Relaxed point defects in In3AsS3 (R-3m)

Each is one defect in a periodic cell, named by the atoms that it adds and removes. Nearby atoms may have rearranged, and its site needn't be the most stable one. Unless it was free, the lattice is the bulk crystal's, which may come from another functional.

As in place of one In atom (As9In23S24, charge +2), relaxed in r2SCAN+rVV10:
56
Lattice="-7.7394 -4.4683 6.4837 0 8.9367 6.4837 -7.7394 4.4683 -6.4837" pbc="T T T"
In -7.738 4.521 -3.956
S -5.734 1.189 -1.678
S -3.868 4.316 -1.671
S -11.606 4.329 -1.632
S -9.579 7.866 -1.647
S -7.724 11.032 -1.639
As -7.69 4.472 -1.358
In -9.625 3.327 -0.068
As -11.618 -0.007 0.02
In -3.868 0.001 0.006
In -5.791 3.354 0.009
In -1.945 3.359 0.019
In -7.741 6.703 0.002
In -5.857 10.075 0.058
As -11.609 2.203 1.282
As -3.868 2.221 1.33
As -7.791 8.939 1.352
S -13.357 -1.06 1.556
S -9.857 -1.068 1.55
S -7.757 2.372 1.628
S -13.592 5.479 1.642
S -9.622 5.479 1.645
S -5.896 5.542 1.642
S -9.74 12.218 1.673
In -7.747 0.046 2.53
In -3.87 6.719 2.549
In -11.606 6.757 2.508
In -7.723 4.47 3.236
In -0.012 4.469 3.239
In -3.857 11.139 3.239
In -3.867 -2.218 3.251
In -3.869 2.221 3.932
In -11.61 2.185 3.971
In -7.746 8.899 3.952
S -9.737 -3.282 4.813
S -5.897 3.4 4.836
S -13.595 3.462 4.838
S -9.619 3.456 4.833
S -7.765 6.566 4.842
S -13.364 10 4.931
S -9.852 9.999 4.931
As -7.786 0.006 5.129
As -3.872 6.726 5.15
As -11.617 6.741 5.2
In -5.844 -1.129 6.41
In -7.732 2.238 6.485
In -9.639 5.589 6.532
In -5.8 5.594 6.457
In -1.952 5.584 6.463
As -7.693 4.473 7.834
S -7.717 -2.091 8.113
S -9.577 1.077 8.129
S -11.612 4.609 8.107
S -3.876 4.623 8.146
S -5.735 7.752 8.163
In -7.729 4.427 10.433

As in place of one In atom (As9In23S24, charge -2), loosely relaxed in r2SCAN+rVV10:
56
Lattice="-7.7394 -4.4683 6.4837 0 8.9367 6.4837 -7.7394 4.4683 -6.4837" pbc="T T T"
As -7.744 3.765 -3.85
S -13.52 1.121 -1.569
S -9.862 1.145 -1.63
S -5.619 1.149 -1.63
S -1.963 1.111 -1.573
S -11.659 4.326 -1.638
S -3.81 4.324 -1.639
S -9.602 7.867 -1.636
S -5.879 7.86 -1.639
S -7.735 11.052 -1.639
As -7.74 4.434 -1.417
In -9.7 3.328 -0.075
In -5.77 3.337 -0.078
In -7.744 6.685 -0.082
In -9.715 9.998 0.042
In -5.75 9.984 0.04
In -11.611 -0.037 0.095
In -3.893 -0.043 0.104
In -1.843 3.316 0.14
In -13.619 3.347 0.152
As -11.595 2.24 1.343
As -3.879 2.237 1.34
As -7.736 8.9 1.321
S -7.734 2.359 1.613
S -9.58 5.52 1.552
S -5.898 5.524 1.553
In -7.739 0.056 2.58
In -11.558 6.697 2.557
In -3.918 6.699 2.558
In -7.738 4.494 3.197
In -7.74 10.185 3.559
In -11.623 2.169 3.934
In -3.851 2.171 3.932
S -7.729 6.552 4.698
S -9.594 3.385 4.779
S -5.889 3.374 4.777
As -7.737 -0.016 5.172
As -11.618 6.707 5.153
As -3.853 6.707 5.154
In -9.566 5.645 6.313
In -5.891 5.614 6.308
In -7.76 2.242 6.448
As -7.737 4.486 7.757
S -9.605 1.102 8.136
S -5.88 1.116 8.136
S -11.526 4.53 8.119
S -3.939 4.531 8.122
S -5.785 7.74 8.137
S -9.698 7.752 8.132
S -7.732 -2.003 8.234
S -13.235 7.662 8.196
S -2.244 7.671 8.203
In -7.74 0.054 9.707
In -11.441 6.603 9.766
In -4.037 6.603 9.771
In -7.736 4.412 10.35

As in place of one S atom (As9In24S23, charge +1), loosely relaxed in r2SCAN+rVV10:
56
Lattice="-7.7394 -4.4683 6.4837 0 8.9367 6.4837 -7.7394 4.4683 -6.4837" pbc="T T T"
In -7.799 4.49 -3.936
In -3.951 2.327 -3.232
S -9.737 1.204 -1.709
S -5.754 1.208 -1.607
S -3.852 4.389 -1.632
S -7.782 11.116 -1.502
As -7.752 4.513 -1.339
In -7.651 6.799 -0.127
In -3.926 0.037 0.036
In -9.703 3.446 -0.006
In -5.823 3.408 0.002
In -13.526 3.184 0.075
In -5.948 10.248 0.118
As -11.516 2.141 1.305
As -3.851 2.334 1.317
As -7.834 8.933 1.354
S -7.719 2.359 1.643
S -9.585 5.622 1.59
S -5.919 5.606 1.63
S -13.461 -1.028 1.655
S -4.088 9.173 1.712
In -7.789 -0.014 2.449
In -11.632 6.691 2.558
In -3.924 6.827 2.567
In -7.804 4.563 3.15
In -11.629 2.249 3.899
In -3.757 2.211 3.913
In -7.711 8.874 3.956
S -9.493 3.348 4.737
S -5.832 3.507 4.746
S -3.908 -0.109 4.805
S -13.603 3.531 4.771
S -1.813 3.488 4.776
S -13.389 10.018 4.838
S -2.072 10.09 4.808
As -7.65 -0.241 5.029
S -7.827 6.506 4.964
As -3.904 6.777 5.146
As -11.66 6.604 5.155
In -7.439 2.077 6.033
In -9.602 -1.261 6.361
In -5.833 5.594 6.38
In -11.391 8.868 6.376
In -9.831 5.345 6.541
In -2.042 5.565 6.49
S -5.807 1.028 7.983
As -8.132 3.903 7.969
As -9.34 1.683 8.062
S -4.073 4.573 8.09
S -9.743 7.62 8.102
S -5.796 7.648 8.076
S -2.09 7.777 8.133
S -7.763 -2.073 8.156
In -7.709 0.211 9.672
In -3.905 6.699 9.707
In -7.722 4.475 10.491

As in place of one S atom (As9In24S23, charge +3), relaxed in r2SCAN+rVV10:
56
Lattice="-7.7394 -4.4683 6.4837 0 8.9367 6.4837 -7.7394 4.4683 -6.4837" pbc="T T T"
In -7.815 4.402 -3.871
In -3.89 2.203 -3.181
S -9.735 1.179 -1.677
S -11.533 4.34 -1.732
S -5.757 1.292 -1.583
S -5.861 7.876 -1.429
As -7.725 4.557 -1.294
S -3.861 4.719 -1.328
In -13.416 3.231 -0.159
In -9.61 3.341 -0.051
In -3.95 0.034 -0.036
In -5.873 3.435 0.145
In -7.94 6.748 0.095
In -5.956 10.262 0.119
As -11.529 2.192 1.234
As -3.777 2.357 1.249
As -7.893 9.035 1.309
S -15.322 2.314 1.716
S -13.519 5.393 1.714
S -6.092 5.604 1.682
S -4.041 9.192 1.702
S -9.763 -1.209 1.753
S -13.403 -1.035 1.785
S -7.742 2.378 1.768
S -9.647 5.458 1.779
In -4.018 6.796 2.362
In -7.7 -0.01 2.53
In -11.587 6.805 2.617
In -11.543 11.138 3.168
In -7.694 4.533 3.29
In -15.188 4.312 3.402
In -11.835 2.343 3.747
In -3.784 2.184 3.827
In -7.716 8.918 3.9
S -1.83 3.487 4.702
S -0.083 6.555 4.702
S -13.386 10.025 4.75
S -5.793 3.434 4.785
S -1.996 10.021 4.794
S -7.878 6.571 4.902
As -3.98 6.76 5.017
As -7.631 -0.055 5.129
S -9.883 3.137 5.165
As -11.682 6.655 5.201
In -2.053 5.633 6.332
In -11.472 8.891 6.441
In -9.323 -1.516 6.452
In -7.174 2.133 6.451
In -5.889 5.657 6.458
In -9.813 5.534 6.612
As -10.288 1.426 6.691
As -7.804 4.32 7.728
S -3.931 4.588 8.041
S -2.054 7.806 8.034
S -5.692 7.759 8.084
In -7.661 4.426 10.308

As in place of one S atom (As9In24S23, charge -1), relaxed in r2SCAN+rVV10:
56
Lattice="-7.7394 -4.4683 6.4837 0 8.9367 6.4837 -7.7394 4.4683 -6.4837" pbc="T T T"
In -7.728 4.462 -3.933
In -11.604 2.237 -3.243
S -13.438 1.158 -1.657
S -9.758 1.169 -1.655
S -5.725 1.173 -1.655
S -2.031 1.179 -1.65
S -11.596 4.353 -1.663
S -3.883 4.362 -1.671
S -5.919 7.894 -1.677
S -9.609 7.841 -1.603
S -7.711 11.109 -1.593
As -7.722 4.457 -1.329
In -5.798 3.348 0.023
In -9.666 3.353 -0.011
In -7.76 6.696 -0.011
As -11.602 2.231 1.306
As -3.869 2.197 1.315
As -7.741 8.938 1.306
S -7.745 2.339 1.65
S -13.569 5.544 1.625
S -9.573 5.523 1.646
S -5.939 5.538 1.651
In -7.721 -0.007 2.552
In -11.587 6.71 2.558
In -3.877 6.7 2.553
In -11.606 -2.225 3.247
In -7.746 4.467 3.242
In -11.623 2.237 3.906
In -3.879 2.23 3.913
In -7.736 8.931 3.902
S -9.592 3.409 4.815
S -5.903 3.41 4.829
S -7.746 6.598 4.826
As -7.712 -0.016 5.122
As -11.586 6.691 5.16
As -3.884 6.713 5.154
In -9.668 -1.084 6.505
In -5.812 -1.128 6.482
In -7.759 2.215 6.495
In -13.533 5.598 6.493
In -9.67 5.566 6.508
In -5.795 5.603 6.483
In -1.942 5.585 6.462
In -11.6 8.926 6.476
In -3.88 8.922 6.485
As -7.701 4.482 7.799
S -7.722 -2.165 8.131
As -9.558 1.054 8.081
S -3.855 4.584 8.145
S -13.435 7.76 8.135
S -9.757 7.767 8.128
S -5.706 7.76 8.137
S -2.018 7.756 8.138
S -11.631 4.606 8.155
In -7.758 0.053 9.711
In -7.743 4.479 10.395

As in place of one S atom (As9In24S23, charge +4, atomic moments summing to 0.6 μB), loosely relaxed in r2SCAN+rVV10:
56
Lattice="-7.7394 -4.4683 6.4837 0 8.9367 6.4837 -7.7394 4.4683 -6.4837" pbc="T T T"
In -7.792 4.362 -3.874
S -9.727 1.186 -1.653
S -11.591 4.345 -1.704
S -5.734 1.263 -1.605
S -3.871 4.711 -1.427
S -5.868 7.888 -1.443
As -7.737 4.559 -1.305
In -13.474 3.235 -0.143
In -3.985 0.037 0.042
In -9.623 3.37 -0.037
In -5.882 3.396 0.071
In -7.924 6.768 0.052
In -5.966 10.27 0.083
As -11.548 2.207 1.203
As -3.813 2.372 1.264
As -7.86 9.022 1.318
S -5.993 5.62 1.608
S -4.012 9.121 1.636
S -15.32 2.293 1.737
S -13.484 5.38 1.728
S -13.381 -1.07 1.776
S -7.734 2.399 1.763
S -9.589 5.476 1.765
In -4.043 6.821 2.509
In -7.751 0.028 2.572
In -11.538 6.8 2.609
In -7.593 4.578 3.237
In -11.545 11.137 3.21
In -3.876 11.053 3.258
In -15.202 4.326 3.403
In -11.893 2.361 3.686
In -3.773 2.176 3.842
In -7.729 8.926 3.908
S -1.837 3.501 4.706
S -0.096 6.555 4.707
S -5.77 3.457 4.785
S -13.414 10.044 4.782
S -2.007 9.976 4.79
S -7.844 6.568 4.881
S -9.897 3.165 5.054
As -3.974 6.752 5.119
As -7.757 0.003 5.215
As -11.68 6.67 5.187
In -2.038 5.623 6.4
In -9.338 -1.648 6.491
As -10.305 1.46 6.482
In -7.071 2.179 6.493
In -5.911 5.664 6.528
In -11.451 8.89 6.462
In -9.786 5.551 6.55
As -7.834 4.318 7.737
S -3.939 4.596 8.077
S -5.727 7.772 8.149
S -2.066 7.805 8.068
S -9.763 7.702 8.232
In -7.652 4.423 10.314

S in place of one In atom (As8In23S25, charge +1), loosely relaxed in r2SCAN+rVV10:
56
Lattice="-7.7394 -4.4683 6.4837 0 8.9367 6.4837 -7.7394 4.4683 -6.4837" pbc="T T T"
S -7.736 6.6 -4.514
S -7.739 4.783 -3.628
In -7.736 9.022 -3.12
S -13.405 1.152 -1.67
S -2.065 1.155 -1.672
S -11.586 4.37 -1.689
S -3.886 4.371 -1.689
S -9.768 1.214 -1.641
S -5.702 1.214 -1.639
S -9.577 7.92 -1.588
S -5.893 7.92 -1.588
S -7.735 11.12 -1.604
As -7.734 4.702 -1.378
In -13.446 3.358 -0.104
In -9.702 3.356 -0.067
In -5.767 3.356 -0.062
In -11.571 -0.034 0.056
In -3.894 -0.032 0.057
In -7.735 6.841 0.152
As -11.616 2.229 1.337
As -3.847 2.231 1.336
As -7.734 9.086 1.373
S -7.733 2.357 1.535
S -9.549 5.491 1.589
S -5.921 5.49 1.589
In -7.734 -0.009 2.528
In -11.617 6.637 2.523
In -3.852 6.635 2.522
In -7.736 4.423 3.212
In -11.641 2.279 3.934
In -3.827 2.277 3.932
In -7.734 8.968 3.965
S -9.551 3.36 4.813
S -5.918 3.361 4.809
S -7.736 6.571 4.776
As -11.552 6.711 5.116
As -3.915 6.713 5.115
As -7.732 -0.036 5.178
In -9.761 -1.106 6.374
In -7.729 2.194 6.535
In -9.666 5.527 6.46
In -5.807 5.535 6.453
In -13.49 5.645 6.504
In -1.981 5.642 6.507
As -7.732 4.449 7.805
S -9.543 0.98 8.149
S -5.924 0.975 8.15
S -11.588 4.486 8.081
S -3.884 4.487 8.082
S -13.309 7.719 8.078
S -9.72 7.736 8.111
S -5.749 7.737 8.109
S -2.162 7.715 8.079
In -3.872 6.648 9.645
In -11.602 6.651 9.644
In -7.735 4.512 10.407

S in place of one In atom (As8In23S25, charge -1), loosely relaxed in r2SCAN+rVV10:
56
Lattice="-7.7394 -4.4683 6.4837 0 8.9367 6.4837 -7.7394 4.4683 -6.4837" pbc="T T T"
S -7.521 6.715 -4.481
S -8.419 5.152 -3.47
In -7.726 8.963 -3.129
S -11.549 4.352 -1.752
S -9.788 1.149 -1.654
S -13.456 1.167 -1.647
S -5.701 1.181 -1.61
S -9.601 7.913 -1.566
S -7.75 11.092 -1.613
S -5.849 7.931 -1.546
As -7.639 4.709 -1.376
In -9.586 3.35 -0.19
In -5.651 3.404 -0.114
In -13.342 3.478 -0.122
In -1.84 3.236 0.045
In -5.783 10.189 0.128
In -11.67 -0.025 0.178
In -7.757 6.793 0.16
As -3.825 2.198 1.33
As -11.517 2.305 1.296
As -7.758 9.042 1.367
S -7.681 2.339 1.518
S -9.601 5.487 1.617
S -5.92 5.464 1.592
S -13.334 -1.188 1.743
S -1.837 5.457 1.684
In -3.895 6.653 2.501
In -7.756 0.021 2.558
In -11.612 6.626 2.583
In -7.78 4.376 3.182
In -11.687 2.249 3.901
In -3.813 2.265 3.919
In -7.737 8.966 3.952
S -7.761 6.555 4.732
S -11.471 -0.098 4.822
S -5.948 3.31 4.779
S -9.58 3.356 4.802
S -2.045 10.053 4.85
As -3.918 6.684 5.075
As -7.704 -0.028 5.204
As -11.627 6.754 5.16
In -5.834 5.512 6.353
In -9.698 5.555 6.396
In -2.017 5.609 6.508
In -7.796 2.202 6.564
In -3.956 8.834 6.575
As -7.761 4.486 7.771
S -3.945 4.432 8.056
S -11.574 4.514 8.109
S -2.261 7.606 8.072
S -5.82 7.705 8.116
S -9.718 7.752 8.126
S -5.925 1.026 8.155
In -3.936 6.542 9.625
In -11.568 6.668 9.689
In -7.745 4.476 10.383

S in place of one In atom (As8In23S25, charge -3), loosely relaxed in r2SCAN+rVV10:
56
Lattice="-7.7394 -4.4683 6.4837 0 8.9367 6.4837 -7.7394 4.4683 -6.4837" pbc="T T T"
S -8.394 4.165 -3.226
S -13.46 1.18 -1.661
S -5.71 1.164 -1.651
S -2.026 1.169 -1.67
S -9.586 7.891 -1.663
S -7.732 11.055 -1.678
S -9.806 1.174 -1.631
S -11.614 4.324 -1.634
S -5.86 7.924 -1.614
As -7.728 4.487 -1.23
In -5.734 3.356 -0.022
In -7.759 6.756 0.025
In -11.688 -0.018 0.114
In -9.638 3.337 0.062
In -13.566 3.375 0.062
In -5.783 10.161 0.117
As -3.832 2.22 1.316
As -7.764 8.987 1.325
As -11.589 2.262 1.357
S -5.912 5.532 1.593
S -7.669 2.332 1.695
S -9.582 5.556 1.686
In -3.897 6.663 2.493
In -7.742 0.009 2.569
In -11.592 6.705 2.585
In -15.417 4.466 3.196
In -7.721 4.467 3.23
In -11.66 2.211 3.935
In -3.802 2.158 3.902
In -7.78 9.021 3.91
S -9.586 3.419 4.809
S -5.873 3.388 4.802
S -7.738 6.618 4.786
S -11.527 -0.106 4.855
As -7.729 -0.003 5.132
As -3.891 6.704 5.051
As -11.629 6.743 5.15
In -7.748 2.237 6.444
In -9.684 5.6 6.434
In -5.794 5.577 6.416
In -2 5.589 6.46
In -3.924 8.892 6.488
In -9.527 -1.185 6.598
As -7.74 4.484 7.764
S -2.23 7.659 7.967
S -7.639 -1.989 8.141
S -9.568 1.095 8.108
S -5.863 1.14 8.105
S -11.563 4.546 8.112
S -3.911 4.525 8.093
S -9.712 7.776 8.102
S -5.775 7.751 8.108
S -13.332 7.738 8.17
In -11.579 6.724 9.683
In -3.861 6.697 9.673
In -7.739 4.464 10.381

S in place of one In atom (As8In23S25, charge -5), relaxed in r2SCAN+rVV10:
56
Lattice="-7.7394 -4.4683 6.4837 0 8.9367 6.4837 -7.7394 4.4683 -6.4837" pbc="T T T"
S -7.431 4.599 -3.014
S -9.804 1.225 -1.736
S -5.675 1.227 -1.727
S -7.737 11.052 -1.677
S -3.846 4.351 -1.648
S -9.509 7.793 -1.569
S -5.97 7.793 -1.589
As -7.723 4.422 -0.91
In -9.81 3.211 0.005
In -1.911 3.345 0.047
In -5.699 3.192 0.08
In -13.585 3.349 0.097
In -5.807 9.916 0.088
In -9.626 9.966 0.127
In -7.729 6.752 0.151
As -11.684 2.064 1.332
As -3.785 2.074 1.355
As -7.719 8.917 1.57
S -7.771 2.299 1.727
S -9.619 5.454 1.655
S -5.843 5.472 1.704
In -7.74 -0.044 2.538
In -11.563 6.689 2.547
In -3.9 6.711 2.584
In -0.018 4.483 3.23
In -7.752 11.036 3.244
In -7.748 4.461 3.29
In -11.675 2.243 3.917
In -3.809 2.277 3.933
S -7.727 6.551 4.746
S -3.899 -0.099 4.825
S -9.582 3.322 4.827
S -5.921 3.319 4.831
S -13.455 10.081 4.793
S -2.033 10.083 4.797
As -7.732 -0.082 5.099
As -11.638 6.527 5.085
As -3.806 6.542 5.128
In -9.552 5.632 6.349
In -5.899 5.591 6.336
In -11.654 8.824 6.314
In -7.771 2.18 6.407
In -3.843 8.842 6.351
As -7.736 4.415 7.768
S -13.318 7.607 7.968
S -7.767 -1.915 8.1
S -9.619 1.088 8.116
S -5.878 1.087 8.115
S -11.529 4.513 8.104
S -3.932 4.509 8.103
S -2.133 7.643 8.074
S -5.754 7.745 8.054
S -9.733 7.753 8.063
In -11.612 6.714 9.669
In -3.899 6.703 9.67
In -7.744 4.466 10.348

S in place of one In atom (As8In23S25, charge -2, atomic moments summing to 0.6 μB), loosely relaxed in r2SCAN+rVV10:
56
Lattice="-7.7394 -4.4683 6.4837 0 8.9367 6.4837 -7.7394 4.4683 -6.4837" pbc="T T T"
S -8.384 4.528 -3.32
S -2.035 1.147 -1.659
S -7.745 11.055 -1.66
S -13.465 1.174 -1.646
S -9.782 1.179 -1.641
S -5.702 1.157 -1.647
S -11.605 4.327 -1.64
S -9.58 7.89 -1.645
S -5.872 7.909 -1.605
As -7.708 4.529 -1.272
In -5.706 3.349 -0.058
In -9.649 3.34 0.003
In -7.763 6.778 0.04
In -11.672 -0.024 0.115
In -13.541 3.391 0.05
In -5.791 10.174 0.115
As -3.829 2.208 1.321
As -11.577 2.263 1.342
As -7.753 8.995 1.344
S -7.683 2.349 1.62
S -9.578 5.545 1.648
S -5.917 5.512 1.581
S -15.365 2.466 1.659
In -3.892 6.668 2.511
In -7.744 0.026 2.553
In -11.593 6.683 2.58
In -7.728 4.45 3.211
In -15.425 4.468 3.217
In -11.663 2.208 3.929
In -3.811 2.179 3.915
In -7.757 8.975 3.931
S -11.517 -0.115 4.843
S -9.587 3.408 4.795
S -5.888 3.371 4.795
S -7.739 6.588 4.78
As -7.727 -0.005 5.134
As -11.626 6.736 5.149
As -3.902 6.682 5.095
In -9.69 5.586 6.432
In -5.808 5.55 6.448
In -7.781 2.225 6.458
In -1.988 5.588 6.487
In -3.904 8.878 6.511
In -9.535 -1.209 6.573
As -7.759 4.468 7.775
S -9.583 1.059 8.126
S -5.877 1.127 8.112
S -11.579 4.535 8.113
S -3.907 4.521 8.112
S -5.773 7.744 8.118
S -2.198 7.658 8.055
S -9.71 7.768 8.104
S -13.331 7.742 8.174
In -11.579 6.711 9.678
In -3.902 6.668 9.691
In -7.74 4.458 10.391

S in place of one In atom (As8In23S25, charge -4, atomic moments summing to 0.6 μB), loosely relaxed in r2SCAN+rVV10:
56
Lattice="-7.7394 -4.4683 6.4837 0 8.9367 6.4837 -7.7394 4.4683 -6.4837" pbc="T T T"
S -7.459 4.441 -3.046
S -13.473 1.158 -1.672
S -9.794 1.214 -1.721
S -5.675 1.198 -1.709
S -2.008 1.164 -1.674
S -11.64 4.333 -1.651
S -7.738 11.04 -1.692
S -3.866 4.319 -1.643
S -9.523 7.794 -1.591
S -5.95 7.796 -1.614
As -7.737 4.427 -0.935
In -9.804 3.221 0.012
In -5.785 9.955 0.026
In -5.73 3.178 0.07
In -9.661 9.977 0.074
In -7.715 6.741 0.159
As -11.692 2.116 1.345
As -3.787 2.129 1.362
As -7.716 8.955 1.481
S -9.61 5.468 1.644
S -7.773 2.298 1.724
S -5.844 5.473 1.683
In -7.74 -0.044 2.549
In -11.561 6.698 2.528
In -3.905 6.721 2.565
In -7.743 4.447 3.284
In -7.747 10.883 3.315
In -11.663 2.181 3.94
In -3.81 2.205 3.952
S -7.735 6.54 4.721
S -9.609 3.341 4.826
S -5.876 3.346 4.825
As -7.735 -0.012 5.115
As -11.63 6.616 5.073
As -3.816 6.626 5.117
In -9.574 5.646 6.325
In -5.894 5.639 6.315
In -11.688 8.843 6.421
In -9.63 -1.106 6.528
In -7.745 2.229 6.455
In -3.769 8.855 6.456
In -5.883 -1.131 6.566
As -7.734 4.479 7.762
S -13.321 7.6 7.985
S -7.77 -1.957 8.105
S -9.608 1.099 8.119
S -5.882 1.085 8.119
S -11.527 4.52 8.082
S -3.939 4.517 8.083
S -2.124 7.608 8.094
S -9.737 7.758 8.08
S -5.746 7.762 8.069
In -7.759 -0.005 9.691
In -11.605 6.676 9.668
In -3.907 6.667 9.669
In -7.741 4.436 10.353

S in place of one As atom (As15In48S49, charge +1), relaxed in r2SCAN+rVV10:
112
Lattice="-7.7394 -13.405 0 -15.4788 0 0 -7.7394 -4.4683 -12.9675" pbc="T T T"
In -25.155 -14.523 -12.963
In -21.28 -14.523 -12.963
In -23.218 -11.168 -12.962
In -15.478 -11.17 -12.966
As -15.477 -8.937 -11.658
As -27.095 -15.644 -11.648
As -19.34 -15.644 -11.649
As -23.217 -8.927 -11.649
S -23.219 -15.531 -11.31
S -15.48 -15.541 -11.275
S -25.055 -12.344 -11.313
S -21.378 -12.341 -11.317
S -17.317 -12.347 -11.303
S -13.637 -12.344 -11.309
S -19.352 -8.829 -11.303
S -11.607 -8.829 -11.301
S -21.195 -5.636 -11.277
S -17.509 -5.637 -11.31
S -13.445 -5.64 -11.303
S -9.76 -5.633 -11.282
In -19.353 -11.178 -10.4
In -11.601 -11.178 -10.399
In -15.477 -4.464 -10.4
In -7.739 -4.471 -10.412
In -23.218 -13.405 -9.721
In -15.477 -13.388 -9.715
In -19.334 -6.711 -9.716
In -11.622 -6.712 -9.715
In -15.48 -8.933 -9.054
In -27.097 -15.641 -9.05
In -19.343 -15.641 -9.05
In -23.221 -8.923 -9.049
S -25.071 -14.476 -8.13
S -21.369 -14.473 -8.135
S -17.286 -14.519 -8.107
S -13.674 -14.517 -8.109
S -23.217 -11.264 -8.138
S -15.478 -11.275 -8.135
S -17.507 -7.766 -8.133
S -13.452 -7.768 -8.128
S -21.214 -7.712 -8.106
S -9.745 -7.708 -8.108
S -19.407 -4.582 -8.113
S -11.547 -4.581 -8.113
As -19.348 -11.171 -7.796
As -11.611 -11.171 -7.796
As -15.48 -4.47 -7.797
S -7.74 -4.469 -7.837
In -15.48 -15.633 -6.482
In -25.153 -12.289 -6.486
In -21.285 -12.289 -6.486
In -17.409 -12.282 -6.473
In -13.549 -12.283 -6.473
In -19.341 -8.937 -6.474
In -11.616 -8.936 -6.475
In -21.276 -5.59 -6.48
In -17.41 -5.593 -6.474
In -13.547 -5.593 -6.474
In -9.682 -5.586 -6.479
In -15.48 -2.234 -6.486
As -23.218 -13.406 -5.171
As -15.478 -13.397 -5.155
As -19.337 -6.71 -5.154
As -11.617 -6.708 -5.155
S -7.741 -6.564 -4.902
S -9.554 -3.422 -4.9
S -5.925 -3.421 -4.909
S -19.343 -13.301 -4.829
S -11.618 -13.302 -4.83
S -21.186 -10.103 -4.833
S -17.507 -10.107 -4.831
S -13.448 -10.11 -4.827
S -9.769 -10.1 -4.838
S -15.48 -6.598 -4.824
S -17.324 -3.413 -4.834
S -13.633 -3.409 -4.838
In -15.477 -8.942 -3.91
In -7.738 -8.942 -3.934
In -11.612 -2.236 -3.934
In -3.867 -2.237 -3.935
In -7.74 -4.469 -3.25
In -19.344 -11.168 -3.237
In -11.614 -11.168 -3.237
In -15.479 -4.474 -3.237
In -23.22 -13.402 -2.566
In -15.481 -13.388 -2.557
In -19.338 -6.706 -2.556
In -11.622 -6.706 -2.557
S -9.77 -12.233 -1.65
S -9.577 -5.532 -1.675
S -5.904 -5.528 -1.68
S -15.478 -2.341 -1.653
S -7.738 -2.345 -1.683
S -21.19 -12.236 -1.645
S -17.512 -12.236 -1.645
S -13.448 -12.239 -1.64
S -19.352 -9.043 -1.648
S -11.603 -9.043 -1.648
S -17.322 -5.528 -1.64
S -13.638 -5.525 -1.645
As -15.48 -8.936 -1.307
As -7.741 -8.928 -1.319
As -11.602 -2.238 -1.32
As -3.879 -2.238 -1.32
In -19.344 -13.405 -0.004
In -11.614 -13.405 -0.004
In -21.281 -10.05 -0.004
In -9.677 -10.05 -0.003
In -13.542 -3.354 -0.003
In -9.673 -3.352 0.001
In -5.805 -3.352 0.001
In -1.938 -3.354 -0.004
